Relaxed surfaces of Bi2In4Te9 (P21/m)

Miller indices refer to the conventional cell with roughly a = 12.2 Å, b = 4.3 Å, c = 17.9 Å, beta = 93.5°. A slab's termination, or an adsorbate's site, needn't be the most stable one. Unless it was free, the lattice is the bulk crystal's, which may come from another functional.

A (101) slab (8 Bi, 16 In and 36 Te atoms), relaxed in r2SCAN+rVV10 with the first 32 atoms held:
60
Lattice="4.3038 0 0 0 22.3966 0 0 0 33.8905" pbc="T T F"
Bi 3.228 20.145 11.469
Bi 1.076 2.001 12.578
Te 1.076 18.628 12.884
Te 1.076 6.235 13.258
Te 3.228 10.434 13.547
Te 1.076 13.97 13.47
Te 3.228 22.117 13.646
In 3.228 7.764 14.174
Bi 3.228 15.463 14.978
In 1.076 11.563 15.054
In 1.076 20.544 15.12
Te 3.228 3.174 15.195
In 1.076 4.977 15.969
Te 3.228 19.04 16.202
Te 3.228 13.178 16.722
Te 3.228 6.872 16.817
Te 1.076 0.26 17.073
Te 1.076 16.35 17.168
Te 1.076 10.489 17.689
In 3.228 2.154 17.922
Te 1.076 3.958 18.696
In 3.228 8.985 18.771
In 3.228 17.965 18.837
Bi 1.076 14.066 18.912
In 1.076 21.764 19.717
Te 1.076 7.411 20.245
Te 1.076 19.095 20.344
Te 3.228 15.558 20.42
Te 3.228 0.896 20.633
Te 3.228 10.9 21.007
Bi 3.228 5.131 21.312
Bi 1.076 9.383 22.422
Te 1.076 15.65 6.684
Te 1.076 8.306 6.795
Te 1.076 3.247 7.421
In 3.228 17.2 8.198
In 3.228 9.795 8.307
Te 1.076 19.081 8.738
In 3.228 2.193 8.989
Bi 1.076 6.314 8.959
In 1.076 14.257 9.073
Te 1.076 11.442 9.402
Te 1.076 0.239 10.181
Te 3.228 7.842 10.419
Te 3.228 15.392 10.514
Te 3.228 3.769 11.348
Te 1.076 3.363 22.543
Te 1.076 14.136 23.377
Te 1.076 21.686 23.471
Te 3.228 6.893 23.709
Te 3.228 18.086 24.488
In 3.228 15.272 24.817
Bi 3.228 0.817 24.932
In 1.076 4.938 24.902
Te 3.228 10.448 25.152
In 1.076 19.733 25.583
In 1.076 12.328 25.692
Te 3.228 3.885 26.469
Te 3.228 21.222 27.095
Te 3.228 13.878 27.207

A (101) slab (8 Bi, 16 In and 36 Te atoms), relaxed in r2SCAN+rVV10 with the first 38 atoms held:
60
Lattice="4.3038 0 0 0 22.3966 0 0 0 35.2565" pbc="T T F"
In 1.076 19.992 11.73
Te 3.228 11.658 11.963
Te 3.228 5.796 12.484
Te 3.228 21.887 12.578
Te 1.076 15.274 12.835
Te 1.076 8.968 12.93
Te 1.076 3.107 13.45
In 3.228 17.169 13.683
In 3.228 1.602 14.532
Te 1.076 18.972 14.457
In 3.228 10.583 14.598
Bi 1.076 6.684 14.673
In 1.076 14.382 15.478
Te 1.076 0.029 16.006
Te 1.076 11.713 16.105
Te 3.228 8.176 16.181
Te 3.228 15.911 16.394
Te 3.228 3.518 16.768
Bi 3.228 20.145 17.073
Bi 1.076 2.001 18.183
Te 1.076 18.628 18.488
Te 1.076 6.235 18.863
Te 1.076 13.97 19.075
Te 3.228 10.434 19.151
Te 3.228 22.117 19.251
In 3.228 7.764 19.778
Bi 3.228 15.463 20.583
In 1.076 11.563 20.658
In 1.076 20.544 20.724
Te 3.228 3.174 20.8
In 1.076 4.977 21.573
Te 3.228 19.04 21.807
Te 3.228 13.178 22.327
Te 3.228 6.872 22.422
Te 1.076 0.26 22.678
Te 1.076 16.35 22.773
Te 1.076 10.489 23.293
In 3.228 2.154 23.527
Bi 3.228 12.315 7.345
Te 1.076 10.786 8.608
Te 1.076 21.287 8.928
Te 1.076 6.568 9.07
Te 3.228 3.034 9.189
Te 3.228 14.529 9.167
In 3.228 0.364 9.908
In 1.076 4.16 10.74
Bi 3.228 8.024 10.654
In 1.076 13.236 10.867
Te 3.228 18.188 10.932
Te 1.076 3.959 24.324
In 3.228 8.91 24.389
In 3.228 17.986 24.516
Bi 1.076 14.123 24.603
In 1.076 21.782 25.349
Te 1.076 7.617 26.09
Te 1.076 19.112 26.068
Te 3.228 15.579 26.187
Te 3.228 0.86 26.329
Te 3.228 11.36 26.649
Bi 1.076 9.831 27.912

A (100) slab (4 Bi, 8 In and 18 Te atoms), relaxed in r2SCAN+rVV10 with the first 18 atoms held:
30
Lattice="4.3038 0 0 0 17.9535 0 0 0 30.0967" pbc="T T F"
Te 1.076 2.795 11.707
In 1.076 17.867 11.711
Te 1.076 15.524 13.326
Bi 3.228 9.056 13.419
In 3.228 13.673 13.406
Bi 3.228 3.216 13.786
Te 1.076 7.012 13.77
Te 1.076 11.549 13.776
Te 3.228 0.35 13.992
Te 1.076 2.758 16.104
Te 3.228 9.512 16.321
Te 3.228 14.049 16.327
Bi 1.076 17.845 16.31
In 1.076 7.388 16.69
Bi 1.076 12.004 16.678
Te 3.228 5.537 16.771
Te 3.228 0.312 18.39
In 3.228 3.193 18.385
Te 1.076 14.335 7.348
Te 3.228 10.091 7.732
In 1.076 11.66 8.457
In 3.228 14.864 9.105
Te 3.228 17.56 9.797
Te 3.228 12.581 10.717
Te 1.076 8.479 19.38
Te 1.076 3.5 20.3
In 1.076 6.197 20.992
In 3.228 9.4 21.64
Te 1.076 10.969 22.365
Te 3.228 6.726 22.748

A (102) slab (16 Bi, 32 In and 72 Te atoms), relaxed in r2SCAN+rVV10 with the first 48 atoms held:
120
Lattice="8.6077 0 0 0 31.3633 0 0 0 28.5838" pbc="T T F"
In 3.228 13.731 11.569
In 7.532 13.731 11.569
Te 3.228 19.354 11.602
Te 7.532 19.354 11.602
Te 3.228 26.143 12.366
Te 7.532 26.143 12.366
Te 1.076 15.277 12.645
Te 5.38 15.277 12.645
Te 1.076 22.59 12.738
Te 5.38 22.59 12.738
Te 1.076 6.272 12.825
Te 5.38 6.272 12.825
Te 3.228 29.908 12.753
Te 7.532 29.908 12.753
In 1.076 0.5 12.922
In 5.38 0.5 12.922
Bi 1.076 10.052 12.864
Bi 5.38 10.052 12.864
Te 3.228 2.565 13.133
Te 7.532 2.565 13.133
Te 3.228 11.943 13.827
Te 7.532 11.943 13.827
In 3.228 5.184 14.325
In 7.532 5.184 14.325
In 1.076 25.111 14.259
In 5.38 25.111 14.259
Te 1.076 18.352 14.756
Te 5.38 18.352 14.756
Te 1.076 27.73 15.451
Te 5.38 27.73 15.451
Bi 3.228 20.243 15.72
Bi 7.532 20.243 15.72
In 3.228 29.796 15.662
In 7.532 29.796 15.662
Te 1.076 0.387 15.831
Te 5.38 0.387 15.831
Te 3.228 7.705 15.846
Te 7.532 7.705 15.846
Te 3.228 24.023 15.759
Te 7.532 24.023 15.759
Te 3.228 15.018 15.939
Te 7.532 15.018 15.939
Te 1.076 4.152 16.218
Te 5.38 4.152 16.218
Te 1.076 10.942 16.982
Te 5.38 10.942 16.982
In 1.076 16.564 17.015
In 5.38 16.564 17.015
In 7.49 26.004 6.893
Te 5.379 8.177 7.522
Te 1.076 8.166 7.56
Te 1.041 21.973 8.029
Te 5.371 17.91 8.138
Te 1.082 18.201 8.071
Te 5.377 21.719 8.13
In 5.385 15.158 8.495
Bi 3.225 10.045 8.608
Bi 7.533 10.038 8.612
Te 3.043 28.516 8.58
Te 7.63 28.67 8.589
Te 1.154 24.686 8.691
Te 3.233 4.827 8.776
Te 7.521 4.83 8.781
Te 2.836 14.471 8.798
Te 7.938 14.489 8.809
In 7.526 20.038 8.82
In 3.199 20.078 8.82
Te 5.342 25.201 9.04
Te 1.072 0.826 9.847
Te 5.375 0.785 9.886
In 1.076 6.382 9.911
In 5.374 6.426 9.894
In 3.23 2.538 10.317
In 7.523 2.537 10.319
Bi 5.328 27.824 10.336
Te 1.077 11.639 10.447
Te 5.379 11.713 10.442
Bi 1.073 28.207 10.636
Bi 7.472 23.683 10.805
In 1.074 17.555 10.901
Bi 3.233 23.614 10.908
Te 3.247 8.459 10.997
Te 7.512 8.456 11.004
In 5.379 17.631 11.033
In 3.228 12.664 17.551
Te 1.096 21.84 17.579
Te 5.36 21.836 17.587
Bi 5.375 6.681 17.676
In 7.533 12.74 17.683
Bi 1.136 6.612 17.779
Bi 7.534 2.088 17.947
Te 3.229 18.582 18.142
Te 7.531 18.657 18.137
Bi 3.279 2.471 18.248
In 1.085 27.758 18.265
In 5.377 27.758 18.267
In 3.234 23.869 18.69
In 7.531 23.913 18.673
Te 3.233 29.51 18.698
Te 7.535 29.469 18.737
Te 3.265 5.094 19.543
In 5.408 10.217 19.764
In 1.082 10.257 19.763
Te 0.67 15.806 19.775
Te 5.771 15.824 19.786
Te 1.087 25.465 19.802
Te 5.375 25.468 19.808
Te 7.454 5.609 19.892
Te 0.977 1.625 19.995
Te 5.565 1.779 20.004
Bi 1.075 20.258 19.972
Bi 5.382 20.251 19.976
In 3.222 15.137 20.089
Te 3.236 12.385 20.446
Te 3.231 8.576 20.454
Te 7.526 12.094 20.513
Te 7.567 8.322 20.555
Te 7.532 22.129 21.024
Te 3.229 22.118 21.062
In 1.118 4.291 21.69

A (001) slab (4 Bi, 8 In and 18 Te atoms), relaxed in r2SCAN+rVV10 with the first 14 atoms held:
30
Lattice="4.3038 0 0 0 12.3039 0 0 0 30.9045" pbc="T T F"
In 1.076 4.15 11.515
Te 3.228 12.007 11.586
Bi 3.228 8.883 13.713
In 3.228 1.167 14.026
Te 1.076 3.05 14.027
Te 1.076 6.781 14.003
Te 1.076 11.167 14.317
Te 3.228 8.907 16.587
Te 3.228 0.989 16.902
Te 3.228 4.72 16.878
In 1.076 6.603 16.878
Bi 1.076 11.191 17.191
Te 1.076 8.066 19.319
In 3.228 3.62 19.389
Te 1.076 6.097 6.926
Te 3.228 11.483 7.59
In 3.228 4.751 8.27
Bi 3.228 8.623 8.338
Te 1.076 2.691 9.02
In 1.076 12.065 9.587
Te 1.076 9.049 10.325
Te 3.228 5.86 10.949
Te 1.076 1.91 19.956
Te 3.228 11.025 20.58
In 3.228 8.009 21.318
Te 3.228 5.079 21.884
In 1.076 3.019 22.634
Bi 1.076 11.451 22.566
Te 1.076 8.591 23.315
Te 3.228 1.673 23.978

A (001) slab (4 Bi, 8 In and 18 Te atoms), relaxed in r2SCAN+rVV10 with the first 20 atoms held:
30
Lattice="4.3038 0 0 0 12.3039 0 0 0 35.8553" pbc="T T F"
Te 1.076 8.066 12.835
In 3.228 3.62 12.906
Te 1.076 1.97 13.58
Te 3.228 10.968 14.497
In 3.228 8.03 14.688
Te 3.228 5.199 15.206
In 1.076 3.384 16.212
Bi 1.076 11.19 16.56
Te 1.076 8.265 16.831
Te 3.228 1.683 17.191
Te 1.076 4.954 18.664
Te 3.228 10.676 19.024
Bi 3.228 7.751 19.296
In 3.228 3.253 19.643
Te 1.076 1.437 20.65
In 1.076 10.911 21.167
Te 1.076 7.972 21.359
Te 3.228 4.667 22.276
In 1.076 3.017 22.949
Te 3.228 10.874 23.02
Bi 3.228 7.469 6.673
Te 1.076 5.511 6.867
Te 3.228 8.414 9.377
Te 3.228 4.557 10.316
In 1.076 6.553 10.453
In 3.228 0.084 25.402
Te 1.076 2.08 25.54
Te 1.076 10.527 26.479
Te 3.228 1.125 28.988
Bi 1.076 11.472 29.182

A (102) slab (8 Bi, 16 In and 36 Te atoms), relaxed in r2SCAN+rVV10 with the first 24 atoms held:
60
Lattice="4.3038 0 0 0 31.3633 0 0 0 28.4528" pbc="T T F"
In 3.228 13.731 11.503
Te 3.228 19.354 11.536
Te 3.228 26.143 12.301
Te 1.076 15.277 12.579
Te 1.076 22.59 12.672
Te 3.228 29.908 12.688
Te 1.076 6.272 12.759
Bi 1.076 10.052 12.799
In 1.076 0.5 12.856
Te 3.228 2.565 13.067
Te 3.228 11.943 13.762
In 1.076 25.111 14.194
In 3.228 5.184 14.259
Te 1.076 18.352 14.691
Te 1.076 27.73 15.386
In 3.228 29.796 15.597
Bi 3.228 20.243 15.654
Te 3.228 24.023 15.693
Te 1.076 0.387 15.765
Te 3.228 7.705 15.781
Te 3.228 15.018 15.873
Te 1.076 4.152 16.152
Te 1.076 10.942 16.917
In 1.076 16.564 16.95
In 3.228 26.281 6.827
Te 1.076 8.198 7.45
Te 1.076 21.143 8.037
Te 1.076 17.053 8.332
Bi 3.228 10.057 8.483
Te 3.228 28.937 8.514
In 3.228 19.424 8.573
Te 3.228 4.871 8.714
Te 3.228 14.851 8.721
Te 1.076 25.163 8.881
Te 1.076 0.856 9.782
In 1.076 6.426 9.845
Bi 1.076 27.811 10.236
In 3.228 2.568 10.256
Te 1.076 11.796 10.329
Bi 3.228 23.61 10.804
Te 3.228 8.514 10.901
In 1.076 17.617 11.149
In 3.228 12.678 17.304
Bi 1.076 6.685 17.649
Te 1.076 21.782 17.551
Te 3.228 18.5 18.124
Bi 3.228 2.485 18.217
In 1.076 27.728 18.197
In 3.228 23.869 18.608
Te 3.228 29.439 18.67
Te 3.228 5.132 19.572
Te 1.076 15.444 19.732
Te 1.076 25.425 19.738
Te 1.076 1.358 19.938
In 1.076 10.871 19.88
Bi 1.076 20.239 19.97
Te 3.228 13.242 20.121
Te 3.228 9.152 20.416
Te 3.228 22.097 21.003
In 1.076 4.014 21.625

A (101) slab (12 Bi, 24 In and 54 Te atoms), relaxed in r2SCAN+rVV10 with the first 34 atoms held:
90
Lattice="4.3038 0 0 0 22.3966 0 0 0 45.0999" pbc="T T F"
Te 3.228 3.518 16.768
Bi 3.228 20.145 17.073
Bi 1.076 2.001 18.183
Te 1.076 18.628 18.488
Te 1.076 6.235 18.863
Te 1.076 13.97 19.075
Te 3.228 10.434 19.151
Te 3.228 22.117 19.251
In 3.228 7.764 19.778
Bi 3.228 15.463 20.583
In 1.076 11.563 20.658
In 1.076 20.544 20.724
Te 3.228 3.174 20.8
In 1.076 4.977 21.573
Te 3.228 19.04 21.807
Te 3.228 13.178 22.327
Te 3.228 6.872 22.422
Te 1.076 0.26 22.678
Te 1.076 16.35 22.773
Te 1.076 10.489 23.293
In 3.228 2.154 23.527
Te 1.076 3.958 24.3
In 3.228 8.985 24.376
In 3.228 17.965 24.442
Bi 1.076 14.066 24.517
In 1.076 21.764 25.322
Te 1.076 7.411 25.849
Te 1.076 19.095 25.948
Te 3.228 15.558 26.025
Te 3.228 0.896 26.237
Te 3.228 10.9 26.612
Bi 3.228 5.131 26.917
Bi 1.076 9.383 28.027
Te 1.076 3.613 28.332
Bi 3.228 12.49 6.998
Te 1.076 10.925 8.203
Te 1.076 6.613 8.627
Te 1.076 21.349 8.682
Te 3.228 14.699 8.848
Te 3.228 3.065 8.887
In 3.228 0.422 9.694
Bi 3.228 8.029 10.203
In 1.076 4.232 10.428
In 1.076 13.454 10.579
Te 3.228 18.206 10.674
In 1.076 19.996 11.419
Te 3.228 11.782 11.522
Te 3.228 5.787 12.039
Te 3.228 21.938 12.348
Te 1.076 9.012 12.53
Te 1.076 15.379 12.649
Te 1.076 3.114 13.189
In 3.228 17.326 13.455
In 3.228 10.589 14.182
Te 1.076 19.08 14.291
In 3.228 1.65 14.415
Bi 1.076 6.743 14.361
In 1.076 14.398 15.289
Te 1.076 11.678 15.79
Te 1.076 0.057 15.928
Te 3.228 8.174 15.915
Te 3.228 15.926 16.217
Te 1.076 13.602 28.883
Te 3.228 7.074 29.172
Te 1.076 21.354 29.185
Te 3.228 17.85 29.31
In 3.228 15.13 29.81
Bi 3.228 0.389 30.739
In 1.076 5.481 30.685
Te 3.228 10.448 30.809
In 1.076 18.939 30.918
In 1.076 12.203 31.645
Te 3.228 4.018 31.911
Te 3.228 14.149 32.451
Te 3.228 20.516 32.57
Te 1.076 7.59 32.752
Te 1.076 1.345 33.061
Te 1.076 17.746 33.578
In 3.228 9.532 33.68
Te 1.076 11.323 34.426
In 3.228 16.074 34.521
In 3.228 2.899 34.672
Bi 1.076 21.499 34.896
In 1.076 6.71 35.406
Te 1.076 4.066 36.213
Te 1.076 14.83 36.252
Te 3.228 8.179 36.417
Te 3.228 0.519 36.473
Te 3.228 18.603 36.896
Bi 1.076 17.038 38.102
